Relaxed surfaces of Ba10Bi7Nb3O30 (P-1)

Miller indices refer to the conventional cell with roughly a = 6.2 Å, b = 10.5 Å, c = 13.7 Å, alpha = 75.4°, beta = 77.1°, gamma = 73.0°. A slab's termination, or an adsorbate's site, needn't be the most stable one. Unless it was free, the lattice is the bulk crystal's, which may come from another functional.

A (001) slab (Ba10Bi7Nb3O30), relaxed in r2SCAN+rVV10 with the first 20 atoms held:
50
Lattice="6.0935 0 0 3.0251 10.0422 0 0 0 29.4575" pbc="T T F"
O 4.646 7.652 12.194
Nb 3.117 6.391 12.412
O 1.587 5.131 12.63
Ba 0.059 0.011 13.028
O 4.369 4.962 13.03
O 3.387 0.249 13.108
Bi 6.19 3.63 13.669
O 1.945 2.344 14.296
O 2.886 6.999 14.304
Ba 6.216 7.317 14.342
O 4.723 2.136 14.696
Nb 3.151 0.912 15.005
O 4.614 9.762 15.214
Ba 3.146 4.54 15.573
O 7.404 9.517 15.637
O 6.454 4.759 15.65
Bi 3.165 8.212 16.268
O 2.958 1.582 16.86
Ba 6.243 1.834 16.923
O 5.021 7.052 16.858
O 0.284 0.735 8.342
Ba 2.895 1.198 8.396
O 4.64 3 9.286
O 5.974 8.026 9.516
Ba 3.097 8.366 9.468
O 1.434 3.008 9.572
Nb 6.029 1.914 9.818
O 4.523 0.347 10.35
Ba 6.021 5.447 10.47
O 3.295 5.982 10.555
O 1.558 0.329 10.731
Bi 6.147 9.105 11.276
O 5.888 2.349 11.745
Ba 3.08 2.798 11.786
O 7.81 7.914 11.897
O 7.839 6.764 17.208
Bi 6.248 5.408 17.615
O 4.582 4.182 17.759
O 1.618 4.003 18.018
O 3.303 9.041 18.342
Ba 6.228 9.127 18.255
O 4.774 1.169 19.026
Bi 3.185 2.605 18.967
O 1.735 1.133 19.321
Ba 3.244 6.415 19.308
O 5.994 5.924 19.691
Bi 0.14 0.001 20.197
O 7.687 8.205 20.437
O 4.679 8.272 20.675
Bi 6.221 7.174 21.369
